Relaxed crystal structures

Pb16CrTi15O48 (I4/mmm), relaxed in r2SCANh:
{"group": "I4/mmm", "cell": {"a": 11.088, "c": 15.702}, "sites": [["Pb", "16n", 0, 0.2471, 0.3692], ["Pb", "16n", 0, 0.251, 0.1193], ["Cr", "2a", 0, 0, 0], ["Ti", "2b", 0, 0, 0.5], ["Ti", "4c", 0, 0.5, 0], ["Ti", "4d", 0, 0.5, 0.25], ["Ti", "4e", 0, 0, 0.2454], ["Ti", "8f", 0.25, 0.25, 0.25], ["Ti", "8h", 0.2533, 0.2533, 0], ["O", "4e", 0, 0, 0.1267], ["O", "4e", 0, 0, 0.3776], ["O", "8g", 0, 0.5, 0.1248], ["O", "8h", 0.1207, 0.1207, 0], ["O", "8h", 0.3735, 0.3735, 0], ["O", "16k", 0.1251, 0.6251, 0.25], ["O", "16l", 0.1225, 0.3718, 0], ["O", "16m", 0.1249, 0.1249, 0.2544], ["O", "16m", 0.2477, 0.2477, 0.1249]]}

Pb16Ti15WO48 (Fm-3m), relaxed in r2SCANh:
{"group": "Fm-3m", "cell": {"a": 15.72}, "sites": [["Pb", "32f", 0.1243, 0.1243, 0.1243], ["Pb", "32f", 0.3713, 0.3713, 0.3713], ["Ti", "4a", 0, 0, 0], ["Ti", "8c", 0.25, 0.25, 0.25], ["Ti", "24d", 0, 0.25, 0.25], ["Ti", "24e", 0.2488, 0, 0], ["W", "4b", 0.5, 0.5, 0.5], ["O", "24e", 0.1251, 0, 0], ["O", "24e", 0.3775, 0, 0], ["O", "48g", 0.1253, 0.25, 0.25], ["O", "96j", 0, 0.1249, 0.2503]]}

Pb16Ti15VO48 (I4/mmm), relaxed in r2SCANh:
{"group": "I4/mmm", "cell": {"a": 11.111, "c": 15.682}, "sites": [["Pb", "16n", 0, 0.2465, 0.3704], ["Pb", "16n", 0, 0.2546, 0.1192], ["Ti", "2a", 0, 0, 0], ["Ti", "4c", 0, 0.5, 0], ["Ti", "4d", 0, 0.5, 0.25], ["Ti", "4e", 0, 0, 0.2454], ["Ti", "8f", 0.25, 0.25, 0.25], ["Ti", "8h", 0.2537, 0.2537, 0], ["V", "2b", 0, 0, 0.5], ["O", "4e", 0, 0, 0.1281], ["O", "4e", 0, 0, 0.3837], ["O", "8g", 0, 0.5, 0.125], ["O", "8h", 0.1233, 0.1233, 0], ["O", "8h", 0.3727, 0.3727, 0], ["O", "16k", 0.1251, 0.6251, 0.25], ["O", "16l", 0.122, 0.3724, 0], ["O", "16m", 0.1243, 0.1243, 0.2569], ["O", "16m", 0.2465, 0.2465, 0.1253]]}

Pb16Ti15RuO48 (I4/mmm), relaxed in r2SCANh:
{"group": "I4/mmm", "cell": {"a": 11.114, "c": 15.706}, "sites": [["Pb", "16n", 0, 0.2479, 0.3695], ["Pb", "16n", 0, 0.254, 0.1192], ["Ti", "2a", 0, 0, 0], ["Ti", "4c", 0, 0.5, 0], ["Ti", "4d", 0, 0.5, 0.25], ["Ti", "4e", 0, 0, 0.2455], ["Ti", "8f", 0.25, 0.25, 0.25], ["Ti", "8h", 0.2534, 0.2534, 0], ["Ru", "2b", 0, 0, 0.5], ["O", "4e", 0, 0, 0.1273], ["O", "4e", 0, 0, 0.3782], ["O", "8g", 0, 0.5, 0.1251], ["O", "8h", 0.1237, 0.1237, 0], ["O", "8h", 0.3722, 0.3722, 0], ["O", "16k", 0.125, 0.625, 0.25], ["O", "16l", 0.1218, 0.3725, 0], ["O", "16m", 0.1247, 0.1247, 0.255], ["O", "16m", 0.2476, 0.2476, 0.1253]]}

Pb16MnTi15O48 (Fm-3m), relaxed in r2SCANh:
{"group": "Fm-3m", "cell": {"a": 15.726}, "sites": [["Pb", "32f", 0.1191, 0.1191, 0.1191], ["Pb", "32f", 0.3697, 0.3697, 0.3697], ["Mn", "4a", 0, 0, 0], ["Ti", "4b", 0.5, 0.5, 0.5], ["Ti", "8c", 0.25, 0.25, 0.25], ["Ti", "24d", 0, 0.25, 0.25], ["Ti", "24e", 0.2568, 0, 0], ["O", "24e", 0.1214, 0, 0], ["O", "24e", 0.3753, 0, 0], ["O", "48g", 0.125, 0.25, 0.25], ["O", "96j", 0, 0.1248, 0.2499]]}

Pb16Ti15GeO48 (I4/mmm), relaxed in r2SCANh:
{"group": "I4/mmm", "cell": {"a": 11.079, "c": 15.689}, "sites": [["Pb", "16n", 0, 0.2446, 0.3732], ["Pb", "16n", 0, 0.2543, 0.1225], ["Ti", "2a", 0, 0, 0], ["Ti", "4c", 0, 0.5, 0], ["Ti", "4d", 0, 0.5, 0.25], ["Ti", "4e", 0, 0, 0.2468], ["Ti", "8f", 0.25, 0.25, 0.25], ["Ti", "8h", 0.2517, 0.2517, 0], ["Ge", "2b", 0, 0, 0.5], ["O", "4e", 0, 0, 0.1268], ["O", "4e", 0, 0, 0.3802], ["O", "8g", 0, 0.5, 0.1248], ["O", "8h", 0.1247, 0.1247, 0], ["O", "8h", 0.377, 0.377, 0], ["O", "16k", 0.1251, 0.6251, 0.25], ["O", "16l", 0.1239, 0.3736, 0], ["O", "16m", 0.1247, 0.1247, 0.253], ["O", "16m", 0.2489, 0.2489, 0.1248]]}

Pb16HfTi15O48 (Fm-3m), relaxed in r2SCANh:
{"group": "Fm-3m", "cell": {"a": 15.749}, "sites": [["Pb", "32f", 0.1281, 0.1281, 0.1281], ["Pb", "32f", 0.3764, 0.3764, 0.3764], ["Hf", "4a", 0, 0, 0], ["Ti", "4b", 0.5, 0.5, 0.5], ["Ti", "8c", 0.25, 0.25, 0.25], ["Ti", "24d", 0, 0.25, 0.25], ["Ti", "24e", 0.2499, 0, 0], ["O", "24e", 0.1301, 0, 0], ["O", "24e", 0.3757, 0, 0], ["O", "48g", 0.1253, 0.25, 0.25], ["O", "96j", 0, 0.1254, 0.2508]]}
